Relaxed structures from a DFT study of HCl adsorbed on Co/Si-terminated CoSi(100) precovered with 8.5 Cl per nm²

They can include metastable forms and reference structures, such as a clean host or a free molecule. Learned potentials proposed many of the starting structures, and made any amorphous part.

A slab (Cl11Co48HSi48), relaxed in rev-vdW-DF2 with the first 48 atoms held:
108
Lattice="12.4992 0 0 -3.1248 9.3744 0 0 0 25" pbc="T T F"
Co 0 2.219 6
Co 6.25 2.219 6
Co 3.125 5.344 6
Co 9.374 5.344 6
Co 0 8.469 6
Co 6.25 8.469 6
Si 0.983 0 6.055
Si 7.232 0 6.055
Si 4.107 3.125 6.055
Si 10.357 3.125 6.055
Si 0.983 6.25 6.055
Si 7.232 6.25 6.055
Si 4.687 0.58 6.874
Si 10.937 0.58 6.874
Co 2.468 1.562 6.929
Co 8.718 1.562 6.929
Si 1.562 3.704 6.874
Si 7.812 3.704 6.874
Co -0.657 4.687 6.929
Co 5.593 4.687 6.929
Si -1.562 6.829 6.874
Si 4.687 6.829 6.874
Co 2.468 7.812 6.929
Co 8.718 7.812 6.929
Co 4.687 2.468 8.21
Co 10.937 2.468 8.21
Co 1.562 5.593 8.21
Co 7.812 5.593 8.21
Co -1.562 8.718 8.21
Co 4.687 8.718 8.21
Si 0.58 1.562 8.264
Si 6.829 1.562 8.264
Si 3.704 4.687 8.264
Si 9.954 4.687 8.264
Si 0.58 7.812 8.264
Si 6.829 7.812 8.264
Co 5.344 0 9.139
Co 11.594 0 9.139
Si 3.125 0.983 9.084
Si 9.374 0.983 9.084
Co 2.219 3.125 9.139
Co 8.469 3.125 9.139
Si 0 4.107 9.084
Si 6.25 4.107 9.084
Co -0.906 6.25 9.139
Co 5.344 6.25 9.139
Si 3.125 7.232 9.084
Si 9.374 7.232 9.084
Co 0.005 2.207 10.41
Co 6.255 2.208 10.41
Co 3.148 5.361 10.404
Co 9.397 5.361 10.405
Co -0.001 8.463 10.439
Co 6.248 8.463 10.439
Si 4.106 3.098 10.473
Si 10.356 3.098 10.474
Si 0.989 6.26 10.469
Si 7.239 6.261 10.469
Si -2.142 9.351 10.536
Si 4.107 9.351 10.536
Co 2.481 1.533 11.311
Co 8.731 1.534 11.311
Si 1.585 3.666 11.286
Si 7.835 3.668 11.286
Co -0.642 4.626 11.301
Co 5.609 4.626 11.301
Si -1.531 6.793 11.327
Si 4.72 6.792 11.327
Si 10.886 0.55 11.368
Si 4.636 0.551 11.368
Co 2.509 7.794 11.36
Co 8.758 7.795 11.355
Co 1.577 5.579 12.52
Co 7.827 5.582 12.522
Co 4.751 2.491 12.587
Co 11.001 2.488 12.588
Si 0.631 1.536 12.727
Si 6.88 1.539 12.725
Si 3.688 4.7 12.715
Si 9.938 4.701 12.716
Co -1.6 8.603 12.727
Co 4.648 8.602 12.726
Si 0.622 7.748 12.772
Si 6.872 7.749 12.775
Co 2.251 3.076 13.432
Co 8.501 3.079 13.432
Co -0.883 6.11 13.41
Co 5.37 6.11 13.41
Co 2.228 9.308 13.436
Co 8.477 9.303 13.44
Si 0.136 3.994 13.51
Si 6.386 3.994 13.512
Si 3.143 7.06 13.675
Si 9.386 7.066 13.67
Si 9.907 1.45 14.289
Si 3.662 1.455 14.295
Cl -0.93 9.257 14.873
Cl 5.308 9.261 14.86
Cl -0.523 4.887 15.413
Cl 5.721 4.883 15.411
Cl 5.194 0.671 15.664
Cl 11.438 0.651 15.664
Cl 2.697 2.95 15.689
Cl 8.95 2.941 15.689
Cl 2.748 6.735 15.72
Cl 9.042 6.712 15.749
H 7.114 7.375 17.082
Cl 6.166 7.594 17.946

A slab (Cl11Co48HSi48), relaxed in rev-vdW-DF2 with the first 48 atoms held:
108
Lattice="12.4992 0 0 -3.1248 9.3744 0 0 0 25" pbc="T T F"
Co 0 2.219 6
Co 6.25 2.219 6
Co 3.125 5.344 6
Co 9.374 5.344 6
Co 0 8.469 6
Co 6.25 8.469 6
Si 0.983 0 6.055
Si 7.232 0 6.055
Si 4.107 3.125 6.055
Si 10.357 3.125 6.055
Si 0.983 6.25 6.055
Si 7.232 6.25 6.055
Si 4.687 0.58 6.874
Si 10.937 0.58 6.874
Co 2.468 1.562 6.929
Co 8.718 1.562 6.929
Si 1.562 3.704 6.874
Si 7.812 3.704 6.874
Co -0.657 4.687 6.929
Co 5.593 4.687 6.929
Si -1.562 6.829 6.874
Si 4.687 6.829 6.874
Co 2.468 7.812 6.929
Co 8.718 7.812 6.929
Co 4.687 2.468 8.21
Co 10.937 2.468 8.21
Co 1.562 5.593 8.21
Co 7.812 5.593 8.21
Co -1.562 8.718 8.21
Co 4.687 8.718 8.21
Si 0.58 1.562 8.264
Si 6.829 1.562 8.264
Si 3.704 4.687 8.264
Si 9.954 4.687 8.264
Si 0.58 7.812 8.264
Si 6.829 7.812 8.264
Co 5.344 0 9.139
Co 11.594 0 9.139
Si 3.125 0.983 9.084
Si 9.374 0.983 9.084
Co 2.219 3.125 9.139
Co 8.469 3.125 9.139
Si 0 4.107 9.084
Si 6.25 4.107 9.084
Co -0.906 6.25 9.139
Co 5.344 6.25 9.139
Si 3.125 7.232 9.084
Si 9.374 7.232 9.084
Co 0.002 2.224 10.406
Co 6.262 2.207 10.404
Co 3.139 5.359 10.408
Co 9.414 5.36 10.409
Co -0.004 8.463 10.438
Co 6.248 8.457 10.434
Si 4.104 3.098 10.471
Si 10.357 3.113 10.484
Si 7.245 6.249 10.464
Si 0.984 6.254 10.484
Si 4.108 9.346 10.528
Si -2.145 9.358 10.532
Co 2.479 1.534 11.311
Co 8.734 1.528 11.306
Si 1.571 3.675 11.302
Si 7.851 3.66 11.286
Co -0.647 4.649 11.34
Co 5.618 4.618 11.294
Si -1.529 6.793 11.343
Si 4.722 6.784 11.32
Co 8.757 7.782 11.35
Si 4.638 0.547 11.359
Si 10.887 0.546 11.352
Co 2.505 7.787 11.351
Co 7.852 5.562 12.509
Co 4.774 2.482 12.57
Co 10.99 2.469 12.582
Co 1.574 5.583 12.556
Si 6.885 1.523 12.712
Si 0.611 1.578 12.712
Si 3.7 4.713 12.7
Co -1.599 8.62 12.707
Co 4.634 8.585 12.712
Si 9.981 4.683 12.804
Si 6.868 7.746 12.753
Si 0.622 7.776 12.77
Co 8.509 3.047 13.431
Co 2.294 3.098 13.403
Co 5.393 6.096 13.396
Co 2.228 9.284 13.437
Co 8.465 9.293 13.42
Si 6.402 3.978 13.497
Co -0.844 6.128 13.472
Si 0.117 3.988 13.641
Si 9.383 7.066 13.648
Si 3.133 7.051 13.672
Si 9.875 1.377 14.261
Si 3.733 1.481 14.289
Cl 2.098 0.084 14.821
Cl 5.256 9.21 14.845
Cl 5.783 4.884 15.398
Cl 8.796 6.613 15.633
Cl 11.327 0.449 15.653
Cl 5.171 0.526 15.669
Cl 8.902 2.868 15.688
Cl 2.96 3.017 15.66
Cl -0.461 6.606 15.706
Cl -0.21 3.517 15.813
Cl 2.949 6.714 15.754
H -0.318 5.276 16.058

A slab (Cl11Co48HSi48), relaxed in rev-vdW-DF2 with the first 48 atoms held:
108
Lattice="12.4992 0 0 -3.1248 9.3744 0 0 0 25" pbc="T T F"
Co 0 2.219 6
Co 6.25 2.219 6
Co 3.125 5.344 6
Co 9.374 5.344 6
Co 0 8.469 6
Co 6.25 8.469 6
Si 0.983 0 6.055
Si 7.232 0 6.055
Si 4.107 3.125 6.055
Si 10.357 3.125 6.055
Si 0.983 6.25 6.055
Si 7.232 6.25 6.055
Si 4.687 0.58 6.874
Si 10.937 0.58 6.874
Co 2.468 1.562 6.929
Co 8.718 1.562 6.929
Si 1.562 3.704 6.874
Si 7.812 3.704 6.874
Co -0.657 4.687 6.929
Co 5.593 4.687 6.929
Si -1.562 6.829 6.874
Si 4.687 6.829 6.874
Co 2.468 7.812 6.929
Co 8.718 7.812 6.929
Co 4.687 2.468 8.21
Co 10.937 2.468 8.21
Co 1.562 5.593 8.21
Co 7.812 5.593 8.21
Co -1.562 8.718 8.21
Co 4.687 8.718 8.21
Si 0.58 1.562 8.264
Si 6.829 1.562 8.264
Si 3.704 4.687 8.264
Si 9.954 4.687 8.264
Si 0.58 7.812 8.264
Si 6.829 7.812 8.264
Co 5.344 0 9.139
Co 11.594 0 9.139
Si 3.125 0.983 9.084
Si 9.374 0.983 9.084
Co 2.219 3.125 9.139
Co 8.469 3.125 9.139
Si 0 4.107 9.084
Si 6.25 4.107 9.084
Co -0.906 6.25 9.139
Co 5.344 6.25 9.139
Si 3.125 7.232 9.084
Si 9.374 7.232 9.084
Co 0.005 2.207 10.409
Co 6.255 2.207 10.411
Co 3.148 5.361 10.404
Co 9.397 5.36 10.404
Co 0 8.464 10.439
Co 6.249 8.463 10.439
Si 4.106 3.098 10.473
Si 10.355 3.097 10.473
Si 0.989 6.261 10.469
Si 7.239 6.26 10.469
Si -2.142 9.352 10.534
Si 4.107 9.351 10.538
Co 2.481 1.534 11.31
Co 8.731 1.532 11.312
Si 1.584 3.668 11.286
Si 7.835 3.666 11.287
Co -0.643 4.626 11.301
Co 5.609 4.626 11.3
Si -1.53 6.793 11.326
Si 4.72 6.793 11.327
Si 10.886 0.549 11.368
Si 4.636 0.551 11.37
Co 2.51 7.794 11.36
Co 8.758 7.794 11.357
Co 1.576 5.581 12.52
Co 7.828 5.58 12.521
Co 4.751 2.492 12.589
Co 11.001 2.489 12.588
Si 0.63 1.538 12.724
Si 6.881 1.537 12.727
Si 3.688 4.702 12.714
Si 9.938 4.699 12.716
Co -1.599 8.605 12.723
Co 4.651 8.601 12.729
Si 0.622 7.748 12.772
Si 6.872 7.747 12.773
Co 2.25 3.081 13.431
Co 8.501 3.076 13.433
Co -0.885 6.112 13.412
Co 5.369 6.109 13.409
Co 2.23 9.307 13.437
Co 8.479 9.304 13.439
Si 0.134 3.995 13.509
Si 6.386 3.994 13.512
Si 3.144 7.06 13.677
Si 9.393 7.062 13.668
Si 3.666 1.465 14.298
Si 9.911 1.451 14.292
Cl -0.934 9.269 14.854
Cl 5.318 9.256 14.875
Cl -0.522 4.888 15.411
Cl 5.719 4.89 15.414
Cl 5.185 0.663 15.667
Cl 11.445 0.663 15.666
Cl 8.952 2.946 15.69
Cl 2.696 2.951 15.689
Cl 2.74 6.734 15.72
Cl 8.962 6.713 15.734
H -1.735 7.273 17.249
Cl -0.748 7.576 18.041

A slab (Cl11Co48HSi48), relaxed in rev-vdW-DF2 with the first 48 atoms held:
108
Lattice="12.4992 0 0 -3.1248 9.3744 0 0 0 25" pbc="T T F"
Co 0 2.219 6
Co 6.25 2.219 6
Co 3.125 5.344 6
Co 9.374 5.344 6
Co 0 8.469 6
Co 6.25 8.469 6
Si 0.983 0 6.055
Si 7.232 0 6.055
Si 4.107 3.125 6.055
Si 10.357 3.125 6.055
Si 0.983 6.25 6.055
Si 7.232 6.25 6.055
Si 4.687 0.58 6.874
Si 10.937 0.58 6.874
Co 2.468 1.562 6.929
Co 8.718 1.562 6.929
Si 1.562 3.704 6.874
Si 7.812 3.704 6.874
Co -0.657 4.687 6.929
Co 5.593 4.687 6.929
Si -1.562 6.829 6.874
Si 4.687 6.829 6.874
Co 2.468 7.812 6.929
Co 8.718 7.812 6.929
Co 4.687 2.468 8.21
Co 10.937 2.468 8.21
Co 1.562 5.593 8.21
Co 7.812 5.593 8.21
Co -1.562 8.718 8.21
Co 4.687 8.718 8.21
Si 0.58 1.562 8.264
Si 6.829 1.562 8.264
Si 3.704 4.687 8.264
Si 9.954 4.687 8.264
Si 0.58 7.812 8.264
Si 6.829 7.812 8.264
Co 5.344 0 9.139
Co 11.594 0 9.139
Si 3.125 0.983 9.084
Si 9.374 0.983 9.084
Co 2.219 3.125 9.139
Co 8.469 3.125 9.139
Si 0 4.107 9.084
Si 6.25 4.107 9.084
Co -0.906 6.25 9.139
Co 5.344 6.25 9.139
Si 3.125 7.232 9.084
Si 9.374 7.232 9.084
Co 0.005 2.207 10.409
Co 6.255 2.207 10.411
Co 3.148 5.361 10.404
Co 9.397 5.36 10.404
Co 0 8.464 10.439
Co 6.249 8.463 10.439
Si 4.106 3.098 10.473
Si 10.356 3.097 10.473
Si 0.989 6.261 10.469
Si 7.239 6.26 10.469
Si -2.142 9.352 10.534
Si 4.107 9.351 10.538
Co 2.481 1.534 11.31
Co 8.731 1.532 11.312
Si 1.584 3.668 11.286
Si 7.835 3.666 11.287
Co -0.643 4.626 11.301
Co 5.609 4.626 11.3
Si -1.53 6.793 11.326
Si 4.72 6.793 11.327
Si 10.886 0.549 11.368
Si 4.636 0.551 11.37
Co 2.51 7.794 11.36
Co 8.758 7.794 11.357
Co 1.576 5.581 12.52
Co 7.828 5.58 12.521
Co 4.751 2.492 12.589
Co 11.001 2.489 12.587
Si 0.63 1.538 12.724
Si 6.881 1.537 12.727
Si 3.688 4.702 12.714
Si 9.938 4.699 12.716
Co -1.599 8.605 12.723
Co 4.651 8.601 12.729
Si 0.622 7.748 12.773
Si 6.873 7.747 12.773
Co 2.25 3.081 13.43
Co 8.501 3.076 13.433
Co -0.885 6.112 13.412
Co 5.37 6.109 13.409
Co 2.23 9.307 13.437
Co 8.479 9.304 13.439
Si 0.134 3.994 13.509
Si 6.386 3.994 13.512
Si 3.144 7.06 13.677
Si 9.393 7.062 13.668
Si 3.666 1.464 14.298
Si 9.911 1.451 14.292
Cl -0.934 9.27 14.854
Cl 5.318 9.256 14.875
Cl -0.522 4.887 15.411
Cl 5.719 4.89 15.414
Cl 5.185 0.663 15.666
Cl 11.445 0.663 15.666
Cl 8.952 2.946 15.69
Cl 2.696 2.951 15.689
Cl 2.74 6.734 15.72
Cl 8.964 6.714 15.735
H -1.724 7.267 17.248
Cl -0.731 7.561 18.035
